Relaxed point defects in Tl4Au6Se5 (P31m)

Each is one defect in a periodic cell, named by the atoms that it adds and removes. Nearby atoms may have rearranged, and its site needn't be the most stable one. Unless it was free, the lattice is the bulk crystal's, which may come from another functional.

One Se vacancy (Au24Se19Tl16, charge +2), relaxed in r2SCAN+rVV10:
59
Lattice="10.0626 0 0 5.0313 8.7145 0 0 0 18.7104" pbc="T T T"
Tl 9.478 0.266 0.061
Se 5.278 2.782 0.734
Se 9.608 5.93 0.813
Tl 13.03 5.183 1.585
Se 1.566 2.065 2.239
Tl 8.001 3.562 2.337
Se 5.965 6.992 2.628
Tl 10.008 8.661 2.821
Au 10.75 3.836 3.666
Au 5.581 4.905 3.819
Au 3.342 2.29 3.864
Au 8.016 6.593 3.872
Tl 9.586 0.521 3.952
Se 9.807 5.519 5.137
Se 5.239 2.955 5.235
Au 6.848 1.151 5.557
Au 11.569 7.025 5.873
Tl 3.165 4.682 6.741
Tl 9.011 8.56 6.85
Se 1.347 1.97 7.054
Tl 8.052 3.826 7.155
Se 13.187 8.38 7.212
Se 6.097 7.039 7.743
Au 6.71 1.22 8.578
Au 3.264 2.207 8.6
Au 10.662 3.707 8.606
Au 5.517 4.892 8.749
Au 11.653 7.084 8.822
Au 8.162 6.462 8.904
Tl 10.093 0.447 9.757
Se 5.293 2.708 9.883
Se 10.153 5.599 10.052
Tl 3.173 4.98 11.417
Tl 9.242 8.567 11.483
Tl 7.877 3.799 11.812
Se 12.606 8.406 11.788
Se 1.536 2.107 11.972
Se 5.894 7.165 12.344
Au 6.65 1.406 13.26
Au 10.572 3.82 13.364
Au 11.388 6.998 13.374
Au 3.401 2.351 13.514
Au 5.447 5.055 13.504
Au 7.973 6.595 13.483
Tl 9.738 0.528 14.192
Se 5.435 2.928 14.742
Se 9.85 5.682 14.765
Tl 2.864 4.836 15.966
Tl 3.951 0.019 16.085
Se 12.42 8.359 16.396
Tl 7.914 3.755 16.545
Se 11.217 2.106 16.886
Se 5.629 6.974 16.906
Au 6.461 1.336 17.888
Au 11.225 7.008 18.028
Au 7.726 6.619 18.1
Au 3.198 2.325 18.208
Au 10.408 3.982 18.23
Au 5.249 4.909 18.159

One Tl vacancy (Au24Se20Tl15, charge -1), relaxed in r2SCAN+rVV10:
59
Lattice="10.0626 0 0 5.0313 8.7145 0 0 0 18.7104" pbc="T T T"
Tl 9.975 0.225 0.086
Se 5.247 2.941 0.8
Se 9.862 5.71 0.818
Tl 2.97 5.11 2.065
Se 1.527 2.051 2.534
Tl 7.989 3.603 2.512
Se 12.555 8.522 2.53
Se 6.093 6.881 2.792
Au 6.457 1.408 4.022
Au 10.667 3.749 4.024
Au 3.364 2.415 4.093
Au 5.443 4.965 4.148
Au 8.078 6.396 4.113
Au 11.356 7.054 4.064
Tl 9.884 0.258 4.605
Se 5.286 2.934 5.534
Se 9.96 5.599 5.47
Tl 9.295 8.652 6.643
Tl 2.936 5.002 6.693
Tl 7.986 3.632 7.142
Se 1.452 2.004 7.299
Se 12.601 8.476 7.289
Se 6.011 6.985 7.433
Au 6.535 1.423 8.745
Au 10.6 3.739 8.748
Au 5.449 5.009 8.747
Au 8.024 6.477 8.717
Au 3.325 2.358 8.826
Au 11.369 7.024 8.817
Tl 9.904 0.252 9.412
Se 5.295 2.994 10.147
Se 9.845 5.615 10.125
Tl 2.924 5.033 11.382
Tl 9.303 8.676 11.413
Tl 7.978 3.603 11.861
Se 1.457 2.042 11.957
Se 12.602 8.471 11.981
Se 6.014 6.99 12.1
Au 6.529 1.416 13.439
Au 10.597 3.761 13.425
Au 5.45 5.008 13.412
Au 8.02 6.486 13.394
Au 3.33 2.387 13.487
Au 11.371 7.016 13.509
Tl 9.925 0.256 14.116
Se 5.29 3.001 14.823
Se 9.832 5.627 14.81
Tl 12.979 5.068 16.126
Tl 9.292 8.695 16.208
Se 1.39 2.086 16.637
Tl 7.989 3.586 16.574
Se 12.642 8.494 16.65
Se 6.024 6.937 16.775
Au 6.538 1.411 18.128
Au 3.298 2.42 18.13
Au 5.451 4.967 18.12
Au 8.032 6.448 18.083
Au 10.576 3.806 18.155
Au 11.411 7.043 18.19

One Au vacancy (Au23Se20Tl16, charge -1), relaxed in r2SCAN+rVV10:
59
Lattice="10.0626 0 0 5.0313 8.7145 0 0 0 18.7104" pbc="T T T"
Tl 9.812 0.463 0.264
Se 9.889 5.566 0.739
Se 5.171 3.011 0.809
Tl 8.839 8.551 2.033
Tl 13.226 5.488 2.087
Se 6.121 6.832 2.247
Tl 7.846 3.706 2.502
Se 1.579 2.12 2.709
Se 12.386 8.659 2.878
Au 10.448 3.816 3.979
Au 10.835 7.155 4.037
Au 5.774 5.253 4.052
Au 3.416 2.702 4.191
Au 6.376 1.655 4.308
Tl 5.096 8.674 4.528
Se 9.272 5.619 5.13
Se 5.292 3.429 5.624
Tl 12.372 4.938 6.392
Tl 9.554 8.636 6.641
Tl 8.119 3.523 7.136
Se 1.426 1.876 7.21
Se 12.805 8.378 7.235
Se 6.148 6.933 7.606
Au 6.652 1.298 8.663
Au 3.362 2.204 8.668
Au 10.686 3.614 8.729
Au 5.571 4.891 8.787
Au 8.208 6.428 8.787
Au 11.574 6.911 8.757
Tl 9.952 0.212 9.481
Se 5.305 2.794 10.044
Se 10.074 5.53 10.117
Tl 3.14 4.957 11.351
Tl 9.271 8.543 11.397
Tl 7.959 3.636 11.801
Se 1.498 2.021 11.915
Se 12.596 8.38 11.971
Se 6.058 7.008 12.234
Au 6.553 1.362 13.402
Au 10.612 3.706 13.398
Au 3.358 2.338 13.46
Au 5.501 4.982 13.479
Au 8.069 6.46 13.509
Au 11.402 6.928 13.526
Tl 9.865 0.312 14.145
Se 5.318 2.928 14.813
Se 9.893 5.525 14.858
Tl 9.319 8.612 16.15
Tl 3.012 4.974 16.165
Se 1.456 1.991 16.57
Tl 7.857 3.703 16.653
Se 12.621 8.513 16.733
Se 5.964 7.152 16.97
Au 10.583 3.701 18.04
Au 8.032 6.548 18.138
Au 6.462 1.438 18.16
Au 3.271 2.294 18.17
Au 5.388 5.102 18.204
Au 11.455 6.979 18.222

One interstitial Se atom (Au24Se21Tl16, charge -2), relaxed in r2SCAN+rVV10:
61
Lattice="10.0626 0 0 5.0313 8.7145 0 0 0 18.7104" pbc="T T T"
Tl 9.776 0.52 0.207
Se 9.718 5.512 0.549
Se 5.352 3.149 0.747
Tl 9.331 8.709 1.735
Tl 13.067 5.657 1.899
Se 1.749 2.629 2.083
Se 6.269 6.912 2.087
Tl 7.967 3.592 2.685
Se 12.397 8.701 3.081
Au 3.473 3.14 3.836
Au 5.472 5.348 3.792
Au 8.07 6.503 3.829
Au 10.676 3.85 3.869
Tl 0.486 0.402 4.208
Au 11.146 6.958 4.26
Au 6.344 1.786 4.402
Se 3.575 0.409 4.531
Se 9.615 5.382 5.465
Se 5.24 3.666 5.571
Tl 12.599 4.803 6.681
Se 1.207 1.812 7.197
Tl 7.861 3.427 7.16
Tl 9.286 8.354 7.184
Se 12.738 8.238 7.305
Se 5.941 6.924 7.919
Au 3.157 2.103 8.635
Au 6.559 1.185 8.679
Au 10.482 3.524 8.749
Au 5.362 4.808 8.946
Au 11.582 6.771 8.901
Au 8.029 6.309 9.036
Tl 9.748 0.324 9.604
Se 5.109 2.616 10.036
Se 10.003 5.411 10.217
Tl 3.096 4.917 11.394
Tl 9.263 8.428 11.474
Tl 7.8 3.568 11.742
Se 1.569 1.928 11.901
Se 12.554 8.307 12.038
Se 5.928 7.108 12.35
Au 10.524 3.563 13.324
Au 6.535 1.333 13.434
Au 3.375 2.267 13.505
Au 5.424 5.009 13.502
Au 7.98 6.441 13.501
Au 11.38 6.823 13.571
Tl 9.79 0.444 14.224
Se 5.335 2.941 14.827
Se 9.798 5.39 14.769
Tl 2.971 4.995 16.081
Tl 9.281 8.533 16.061
Se 1.622 1.977 16.52
Tl 7.909 3.699 16.646
Se 12.543 8.474 16.658
Se 5.825 7.251 16.83
Au 7.915 6.561 17.939
Au 10.6 3.625 17.968
Au 5.332 5.174 18.049
Au 6.511 1.47 18.091
Au 3.464 2.345 18.088
Au 11.371 6.918 18.121

One interstitial Se atom (Au24Se21Tl16, charge -1, atomic moments summing to 0.7 μB), relaxed in r2SCAN+rVV10:
61
Lattice="10.0626 0 0 5.0313 8.7145 0 0 0 18.7104" pbc="T T T"
Tl 9.803 0.502 0.166
Se 9.744 5.521 0.607
Se 5.268 3.159 0.727
Tl 9.488 8.702 1.665
Tl 13.051 5.562 1.85
Se 6.218 6.828 2.167
Se 1.611 2.549 2.254
Tl 7.969 3.464 2.506
Se 12.561 8.62 3.023
Au 5.486 5.169 3.813
Au 10.614 3.98 3.913
Au 8.01 6.489 3.874
Au 3.369 2.922 3.967
Au 11.305 6.978 4.329
Tl 0.421 0.252 4.369
Au 6.514 1.669 4.382
Se 3.63 0.305 4.48
Se 5.256 3.438 5.529
Se 9.631 5.558 5.499
Tl 12.724 4.866 6.74
Se 1.241 1.88 7.223
Tl 7.932 3.455 7.161
Se 12.704 8.302 7.299
Tl 9.271 8.453 7.273
Se 5.907 6.895 7.76
Au 6.587 1.253 8.719
Au 3.166 2.181 8.704
Au 10.511 3.594 8.764
Au 5.332 4.817 8.871
Au 7.971 6.298 8.935
Au 11.535 6.831 8.885
Tl 9.794 0.263 9.561
Se 5.143 2.681 10.081
Se 9.936 5.482 10.19
Tl 3.047 4.938 11.371
Tl 9.248 8.47 11.5
Tl 7.822 3.586 11.783
Se 1.527 1.952 11.897
Se 12.544 8.327 12.026
Se 5.931 7.087 12.304
Au 10.521 3.603 13.333
Au 6.513 1.342 13.427
Au 3.345 2.285 13.488
Au 5.406 5.008 13.473
Au 7.968 6.453 13.498
Au 11.372 6.848 13.567
Tl 9.781 0.42 14.179
Se 5.305 2.951 14.815
Se 9.79 5.426 14.783
Tl 2.975 5.038 16.035
Tl 9.267 8.574 16.029
Se 1.559 2.024 16.485
Tl 7.889 3.697 16.615
Se 12.547 8.495 16.69
Se 5.896 7.253 16.824
Au 10.575 3.647 17.982
Au 5.369 5.19 18.039
Au 7.962 6.578 17.973
Au 6.464 1.49 18.084
Au 3.38 2.398 18.064
Au 11.378 6.929 18.144

One interstitial Tl atom (Au24Se20Tl17, charge +3), relaxed in r2SCAN+rVV10:
61
Lattice="10.0626 0 0 5.0313 8.7145 0 0 0 18.7104" pbc="T T T"
Tl 9.824 0.595 0.066
Se 5.363 3.236 0.685
Se 9.776 5.566 0.657
Tl 3.824 0.114 1.476
Tl 12.975 5.266 1.809
Se 12.072 8.637 2.349
Tl 7.999 3.586 2.467
Se 5.965 6.881 2.493
Se 1.449 2.288 2.69
Au 7.941 6.493 3.926
Au 6.229 1.528 4.023
Au 5.436 5.04 4.028
Au 10.936 7.207 3.961
Au 3.391 2.861 4.087
Au 10.621 4.01 4.162
Tl 9.269 0.04 4.305
Tl 2.231 0.354 5.212
Se 9.705 5.805 5.542
Se 5.326 3.151 5.614
Tl 8.209 3.387 7.036
Tl 12.752 4.699 6.976
Tl 9.807 8.676 7.217
Se 6.111 6.766 7.543
Se 13.155 8.457 7.652
Se 1.178 1.548 7.969
Au 5.551 4.719 8.69
Au 8.203 6.334 8.676
Au 6.86 1.381 8.933
Au 11.733 6.926 8.917
Au 3.313 2.071 9.009
Au 10.543 3.6 9.046
Tl 5.172 8.254 9.759
Se 5.333 2.809 10.167
Se 10.03 5.701 10.154
Tl 3.061 4.868 11.513
Tl 9.393 8.601 11.639
Tl 8.121 3.542 11.666
Se 1.475 1.864 11.821
Se 12.761 8.418 11.755
Se 6.001 7.13 12.41
Au 6.777 1.35 13.305
Au 10.672 3.592 13.316
Au 8.14 6.418 13.346
Au 3.319 2.219 13.408
Au 5.52 4.938 13.353
Au 11.652 6.934 13.367
Tl 9.758 0.55 14.368
Se 5.359 2.836 14.618
Se 10.062 5.553 14.621
Tl 3.143 5.116 15.995
Tl 9.323 8.588 15.975
Se 1.622 2.138 16.492
Tl 7.899 3.826 16.46
Se 12.563 8.519 16.672
Se 6.002 7.332 16.829
Au 10.59 3.754 17.945
Au 6.535 1.584 18.013
Au 5.441 5.271 18.022
Au 8.033 6.645 18.002
Au 3.446 2.478 18.063
Au 11.359 6.974 18.119

One interstitial Tl atom (Au24Se20Tl17, charge +1), relaxed in r2SCAN+rVV10:
61
Lattice="10.0626 0 0 5.0313 8.7145 0 0 0 18.7104" pbc="T T T"
Tl 2.367 0.226 0.462
Se 9.745 5.644 0.798
Se 5.339 3.066 0.877
Tl 2.87 4.867 2.169
Tl 9.765 8.512 2.522
Tl 8.038 3.648 2.584
Se 12.875 8.337 2.683
Se 1.362 1.959 2.795
Se 6.033 6.995 2.95
Au 6.826 1.351 4.109
Au 3.384 2.22 4.141
Au 5.516 4.924 4.12
Au 10.626 3.782 4.196
Au 8.104 6.514 4.152
Au 11.668 6.934 4.312
Tl 9.969 0.235 4.997
Se 5.392 2.834 5.414
Se 9.951 5.683 5.554
Tl 3.117 5.008 6.727
Tl 9.239 8.677 6.857
Tl 7.999 3.64 7.231
Se 1.525 2.099 7.308
Se 12.583 8.375 7.321
Se 6.035 7.067 7.555
Au 6.571 1.385 8.744
Au 10.62 3.776 8.784
Au 5.496 5.031 8.789
Au 8.04 6.516 8.831
Au 3.387 2.413 8.853
Au 11.383 6.944 8.888
Tl 9.849 0.372 9.463
Se 5.385 2.993 10.152
Se 9.832 5.583 10.221
Tl 2.973 5.016 11.316
Tl 9.279 8.69 11.296
Se 1.487 2.043 11.941
Tl 7.961 3.629 11.897
Se 12.56 8.446 11.975
Se 5.973 7.137 12.087
Au 5.422 5.11 13.335
Au 7.989 6.558 13.337
Au 6.485 1.437 13.373
Au 10.588 3.747 13.392
Au 3.358 2.378 13.462
Au 11.34 6.954 13.465
Tl 9.84 0.357 14.064
Se 5.321 3.099 14.752
Se 9.752 5.592 14.764
Tl 3.942 0.032 15.583
Tl 12.978 5.198 15.793
Tl 8.06 3.413 16.439
Se 6.054 6.732 16.418
Se 12.222 8.527 16.447
Se 1.489 2.172 16.621
Au 8.003 6.346 17.892
Au 3.43 2.767 18.026
Au 5.485 4.944 17.993
Au 11.031 7.09 18.021
Au 6.315 1.422 18.078
Au 10.646 3.856 18.121
Tl 14.458 8.552 18.368

One interstitial Tl atom (Au24Se20Tl17, charge +2, atomic moments summing to 0.7 μB), relaxed in r2SCAN+rVV10:
61
Lattice="10.0626 0 0 5.0313 8.7145 0 0 0 18.7104" pbc="T T T"
Tl 9.789 0.6 0.082
Se 5.366 3.181 0.703
Se 9.774 5.58 0.684
Tl 3.871 0.072 1.539
Tl 13.006 5.262 1.791
Se 12.149 8.602 2.399
Tl 8.003 3.57 2.465
Se 5.982 6.898 2.507
Se 1.488 2.276 2.612
Au 7.972 6.463 3.915
Au 6.262 1.507 4.036
Au 3.421 2.86 4.022
Au 5.443 5.06 4.037
Au 11.015 7.157 3.999
Au 10.627 3.936 4.134
Tl 9.33 0.069 4.352
Tl 2.304 0.347 5.177
Se 9.728 5.739 5.514
Se 5.326 3.142 5.59
Tl 12.773 4.749 6.913
Tl 8.204 3.375 7.05
Tl 9.805 8.637 7.201
Se 6.115 6.738 7.374
Se 13.017 8.41 7.518
Se 1.26 1.702 7.769
Au 8.154 6.353 8.642
Au 5.568 4.76 8.669
Au 6.861 1.372 8.9
Au 3.362 2.131 8.929
Au 11.679 6.918 8.935
Au 10.55 3.645 8.999
Tl 5.164 8.364 9.611
Se 5.368 2.833 10.144
Se 9.952 5.694 10.158
Tl 3.097 4.918 11.479
Tl 9.373 8.584 11.612
Se 1.473 1.918 11.812
Tl 8.056 3.597 11.803
Se 12.757 8.406 11.868
Se 6.034 7.121 12.458
Au 6.684 1.342 13.344
Au 10.672 3.625 13.329
Au 3.329 2.256 13.381
Au 11.604 6.915 13.429
Au 5.507 4.969 13.46
Au 8.137 6.455 13.494
Tl 9.788 0.527 14.285
Se 5.315 2.845 14.689
Se 10.056 5.523 14.722
Tl 3.138 5.101 15.997
Tl 9.281 8.578 15.976
Se 1.594 2.121 16.531
Tl 7.888 3.8 16.494
Se 12.556 8.494 16.649
Se 5.961 7.317 16.888
Au 6.525 1.536 18.014
Au 10.582 3.757 17.979
Au 8.006 6.646 18.045
Au 3.426 2.461 18.09
Au 5.431 5.236 18.061
Au 11.353 6.979 18.128

One interstitial Au atom (Au25Se20Tl16, charge +3), relaxed in r2SCAN+rVV10:
61
Lattice="10.0626 0 0 5.0313 8.7145 0 0 0 18.7104" pbc="T T T"
Se 5.199 2.976 0.794
Se 9.942 5.693 0.784
Tl 3.03 5.136 2.079
Tl 9.126 8.659 2.071
Au 9.755 0.525 2.443
Se 1.586 2.104 2.372
Tl 8.068 3.472 2.362
Se 12.461 8.411 2.37
Se 6.186 6.713 2.602
Au 6.484 1.298 3.973
Au 10.734 3.74 3.962
Au 5.536 4.841 4.036
Au 8.133 6.345 4.035
Au 3.267 2.228 4.187
Au 11.506 7.007 4.169
Tl 5.12 8.516 5.246
Se 5.296 2.842 5.425
Se 9.986 5.543 5.415
Tl 3.035 4.948 6.814
Tl 9.329 8.543 6.853
Se 1.419 2.014 7.097
Tl 7.865 3.78 7.195
Se 12.651 8.478 7.205
Se 5.899 7.233 7.9
Au 10.558 3.684 8.629
Au 6.573 1.419 8.671
Au 3.269 2.28 8.684
Au 11.488 6.976 8.748
Au 8.039 6.553 8.843
Au 5.385 5.056 8.863
Tl 9.669 0.695 9.623
Se 5.207 2.903 10.046
Se 9.955 5.58 10.047
Tl 2.959 5.073 11.439
Tl 9.256 8.659 11.441
Tl 7.945 3.623 11.812
Se 1.442 2.074 12.044
Se 6.047 6.944 12.026
Se 12.579 8.524 12.071
Au 5.451 5.03 13.422
Au 8.016 6.497 13.401
Au 6.506 1.485 13.499
Au 10.547 3.799 13.469
Au 3.311 2.405 13.56
Au 11.369 7.046 13.574
Tl 9.967 0.19 14.003
Se 5.262 3.068 14.885
Se 9.807 5.669 14.859
Tl 4.233 0.032 16.104
Tl 12.957 5.099 16.086
Tl 8.005 3.567 16.453
Se 1.339 2.011 16.689
Se 12.694 8.583 16.704
Se 6.096 6.9 16.775
Au 6.505 1.469 18.129
Au 10.589 3.814 18.107
Au 5.466 4.971 18.12
Au 8.082 6.47 18.116
Au 3.246 2.341 18.177
Au 11.471 7.078 18.187
Tl 9.967 0.195 18.316

One interstitial Au atom (Au25Se20Tl16, charge +1), relaxed in r2SCAN+rVV10:
61
Lattice="10.0626 0 0 5.0313 8.7145 0 0 0 18.7104" pbc="T T T"
Se 9.559 5.407 0.804
Au 12.839 8.5 0.809
Se 5.121 3.355 0.863
Tl 12.783 5.11 1.99
Tl 9.498 8.664 2.181
Se 1.501 2.013 2.391
Tl 7.875 3.424 2.541
Se 6.279 6.979 2.726
Se 13.071 8.476 3.233
Au 3.348 2.369 3.952
Au 10.611 3.625 3.953
Au 5.553 5.037 4.015
Au 8.227 6.426 4.064
Au 6.534 1.388 4.272
Au 11.524 6.905 4.296
Tl 0.519 0.27 4.917
Se 5.171 3.056 5.429
Se 9.974 5.427 5.459
Tl 9.309 8.585 6.736
Tl 3.007 4.984 6.908
Tl 7.933 3.664 7.231
Se 12.661 8.505 7.154
Se 1.549 2.006 7.432
Se 5.956 7 7.602
Au 6.615 1.391 8.701
Au 11.43 7.069 8.713
Au 10.639 3.779 8.781
Au 8.039 6.533 8.772
Au 5.492 4.979 8.887
Au 3.425 2.28 8.951
Tl 9.827 0.345 9.494
Se 9.933 5.706 10.096
Se 5.434 2.908 10.208
Tl 2.952 4.899 11.375
Tl 9.166 8.656 11.378
Tl 8.015 3.727 11.854
Se 12.537 8.393 11.886
Se 1.379 2 12.029
Se 5.851 7.12 12.192
Au 6.532 1.399 13.311
Au 5.369 5.046 13.383
Au 7.923 6.571 13.374
Au 11.342 6.967 13.449
Au 3.303 2.304 13.5
Au 10.553 3.771 13.452
Tl 9.668 0.368 14.146
Se 5.319 2.979 14.725
Se 9.745 5.666 14.775
Tl 13.04 5.215 15.764
Tl 3.981 0.044 15.879
Se 6.126 6.846 16.329
Tl 8.016 3.471 16.414
Se 1.511 2.188 16.452
Se 12.389 8.529 17.016
Au 5.373 5.155 17.931
Au 7.981 6.37 17.873
Au 3.332 2.671 18.009
Au 6.121 1.639 18.127
Au 10.554 3.721 18.055
Au 10.868 6.932 18.098
Tl 0.536 0.109 18.629

One interstitial Au atom (Au25Se20Tl16, charge +2, atomic moments summing to 0.7 μB), relaxed in r2SCAN+rVV10:
61
Lattice="10.0626 0 0 5.0313 8.7145 0 0 0 18.7104" pbc="T T T"
Se 5.227 2.982 0.77
Se 9.921 5.667 0.757
Tl 3.041 5.168 2.011
Tl 9.092 8.659 2.006
Se 1.573 2.152 2.393
Tl 8.038 3.518 2.389
Se 12.422 8.447 2.388
Au 9.673 0.664 2.461
Se 6.151 6.763 2.645
Au 6.412 1.312 3.987
Au 10.755 3.808 3.975
Au 5.522 4.862 4.055
Au 8.115 6.366 4.05
Au 3.263 2.253 4.195
Au 11.485 7.023 4.177
Tl 5.089 8.515 5.24
Se 9.967 5.575 5.447
Se 5.276 2.87 5.463
Tl 3.036 4.967 6.852
Tl 9.318 8.547 6.892
Se 1.441 2.012 7.128
Tl 7.859 3.789 7.249
Se 12.643 8.466 7.253
Se 5.937 7.199 7.946
Au 6.558 1.412 8.705
Au 3.273 2.286 8.731
Au 10.578 3.685 8.654
Au 11.492 6.973 8.812
Au 5.394 5.048 8.95
Au 8.057 6.545 8.949
Tl 9.698 0.661 9.615
Se 5.209 2.885 10.109
Se 9.984 5.553 10.113
Tl 9.247 8.642 11.448
Tl 2.983 5.073 11.46
Tl 7.947 3.616 11.827
Se 1.47 2.053 12.013
Se 12.58 8.502 12.037
Se 6.032 6.974 12.055
Au 10.566 3.773 13.44
Au 5.456 5.034 13.424
Au 8.016 6.5 13.399
Au 6.516 1.462 13.475
Au 3.333 2.389 13.541
Au 11.37 7.029 13.551
Tl 9.944 0.225 14.029
Se 9.814 5.638 14.829
Se 5.287 3.053 14.864
Tl 4.225 0.009 16.047
Tl 12.978 5.095 16.038
Tl 8.036 3.513 16.434
Se 1.392 2.031 16.619
Se 6.13 6.838 16.641
Se 12.649 8.549 16.637
Au 5.488 4.951 18.048
Au 8.088 6.438 18.041
Au 6.485 1.441 18.084
Au 3.277 2.352 18.139
Au 10.616 3.81 18.061
Au 11.441 7.055 18.145
Tl 10.001 0.133 18.315

Se in place of one Tl atom (Au24Se21Tl15, charge +1), relaxed in r2SCAN+rVV10:
60
Lattice="10.0626 0 0 5.0313 8.7145 0 0 0 18.7104" pbc="T T T"
Se 4.852 7.907 0.132
Se 5.311 2.835 0.645
Se 10.063 5.411 0.726
Tl 3.233 5.081 2.019
Tl 9.303 8.55 2.101
Se 1.515 2.005 2.343
Tl 7.949 3.702 2.511
Se 12.721 8.528 2.509
Se 6.113 7.237 3.009
Au 3.354 2.369 3.92
Au 10.697 3.701 3.869
Au 6.578 1.437 3.962
Au 11.549 6.985 4
Au 5.529 5.111 4.072
Au 8.153 6.556 4.166
Tl 9.851 0.585 4.814
Se 5.273 2.994 5.321
Se 10.068 5.554 5.335
Tl 9.221 8.66 6.634
Tl 2.965 4.959 6.744
Tl 7.95 3.713 7.105
Se 12.516 8.474 7.187
Se 1.463 2.032 7.374
Se 5.921 7.056 7.399
Au 6.546 1.469 8.647
Au 10.537 3.79 8.742
Au 5.413 5.058 8.71
Au 7.952 6.569 8.664
Au 11.284 7.037 8.729
Au 3.361 2.35 8.866
Tl 9.788 0.289 9.422
Se 5.366 3.037 10.105
Se 9.751 5.678 10.082
Tl 3.982 0.02 11.344
Tl 12.992 5.099 11.29
Se 12.341 8.491 11.852
Se 1.332 2.28 11.962
Tl 7.811 3.87 11.968
Se 5.775 7.204 12.4
Au 6.378 1.454 13.356
Au 3.227 2.513 13.49
Au 10.471 3.983 13.453
Au 11.148 7.115 13.472
Au 5.308 5.111 13.565
Au 7.82 6.695 13.63
Tl 9.573 0.644 14.034
Se 5.225 3.007 14.847
Se 9.696 5.784 14.937
Tl 12.785 4.719 16.066
Tl 8.169 3.269 16.323
Tl 4.505 0.026 16.357
Se 1.454 1.79 16.564
Se 6.197 7.014 17.023
Se 13.215 8.323 17.136
Au 5.714 4.78 17.936
Au 3.3 2.184 18.121
Au 10.574 3.458 18.066
Au 11.587 6.83 18.184
Au 6.805 1.268 18.263
Au 8.191 6.431 18.279

Se in place of one Au atom (Au23Se21Tl16, charge +1), loosely relaxed in r2SCAN+rVV10:
60
Lattice="10.0626 0 0 5.0313 8.7145 0 0 0 18.7104" pbc="T T T"
Se 5.404 2.978 0.842
Se 9.869 5.711 0.779
Tl 2.719 4.456 1.919
Se 13.151 7.963 2.463
Tl 9.251 8.385 2.47
Tl 7.963 3.741 2.569
Se 1.367 1.718 2.798
Se 5.28 6.917 2.911
Au 7.091 1.008 3.934
Au 11.575 6.769 3.919
Au 5.19 4.724 4
Au 3.397 2.038 4.13
Au 10.518 3.59 4.09
Se 7.778 6.492 4.501
Se 5.574 2.551 5.147
Tl 9.952 0.31 5.274
Se 9.916 5.637 5.287
Tl 3.227 5.14 6.431
Tl 9.055 8.609 6.92
Se 1.529 2.367 7.055
Tl 7.707 3.95 7.25
Se 12.448 8.373 7.188
Se 5.706 7.263 7.915
Au 6.493 1.389 8.644
Au 10.519 3.893 8.616
Au 3.352 2.599 8.659
Au 11.288 6.941 8.775
Au 5.258 5.101 8.953
Au 7.82 6.633 8.971
Tl 9.588 0.807 9.56
Se 5.298 2.92 10.117
Se 9.737 5.632 10.145
Tl 12.977 5.116 11.323
Tl 9.347 8.679 11.51
Se 1.525 2.109 11.874
Tl 7.95 3.631 11.884
Se 12.668 8.466 12.01
Se 6.017 7.076 12.108
Au 10.608 3.79 13.347
Au 6.583 1.429 13.434
Au 3.386 2.436 13.421
Au 5.454 5.063 13.372
Au 8.021 6.545 13.399
Au 11.441 6.991 13.523
Tl 9.997 0.374 14.09
Se 5.338 3.039 14.782
Se 9.837 5.624 14.774
Tl 3.072 5.236 15.885
Tl 9.307 8.699 16.051
Tl 8.033 3.581 16.505
Se 1.596 2.25 16.552
Se 12.654 8.519 16.619
Se 6.083 6.907 16.678
Au 10.685 3.911 18.043
Au 6.589 1.411 18.128
Au 3.457 2.566 18.1
Au 5.559 4.963 18.085
Au 8.056 6.507 18.055
Au 11.391 7.091 18.146
Tl 10.109 0.338 18.558

Se in place of one Au atom (Au23Se21Tl16, charge -1), loosely relaxed in r2SCAN+rVV10:
60
Lattice="10.0626 0 0 5.0313 8.7145 0 0 0 18.7104" pbc="T T T"
Tl 9.968 0.349 0.093
Se 10.002 5.382 0.69
Se 5.279 3.251 0.771
Tl 9.168 8.641 1.579
Tl 2.898 5.009 2.342
Se 1.641 1.827 2.54
Se 12.319 8.478 2.549
Tl 7.952 3.978 2.79
Se 5.688 7.104 2.923
Se 8.029 6.872 3.707
Au 6.416 1.463 4.048
Au 10.717 3.478 4.05
Au 11.069 6.951 4.003
Au 3.457 2.225 4.125
Au 5.294 5.089 4.232
Tl 9.709 0.454 4.838
Se 5.291 3.034 5.568
Se 10.215 5.288 5.579
Tl 9.143 8.455 6.359
Tl 2.929 4.93 6.877
Tl 8 3.718 7.176
Se 12.54 8.437 7.24
Se 1.521 1.912 7.414
Se 6.031 6.98 7.461
Au 6.528 1.417 8.683
Au 8.066 6.5 8.716
Au 10.612 3.674 8.794
Au 5.486 5.007 8.793
Au 11.335 7.009 8.797
Au 3.396 2.242 8.924
Tl 9.808 0.212 9.422
Se 9.861 5.58 10.135
Se 5.378 2.983 10.174
Tl 2.974 4.998 11.349
Tl 9.235 8.669 11.312
Se 1.446 2.03 11.948
Tl 7.996 3.632 11.874
Se 12.563 8.442 11.964
Se 6.038 7.069 12.124
Au 6.502 1.419 13.385
Au 10.604 3.753 13.416
Au 5.47 5.054 13.374
Au 8.038 6.52 13.423
Au 3.328 2.388 13.467
Au 11.363 6.992 13.512
Tl 9.844 0.281 14.113
Se 5.308 3.042 14.768
Se 9.84 5.596 14.824
Tl 9.414 8.701 16.042
Tl 3.027 5.094 16.108
Se 1.656 1.99 16.425
Tl 7.979 3.572 16.534
Se 6.254 7.179 16.783
Se 12.608 8.574 16.778
Au 10.677 3.582 17.932
Au 3.436 2.481 18.045
Au 5.589 5.199 18.044
Au 8.224 6.479 18.075
Au 6.487 1.542 18.188
Au 11.459 6.935 18.174
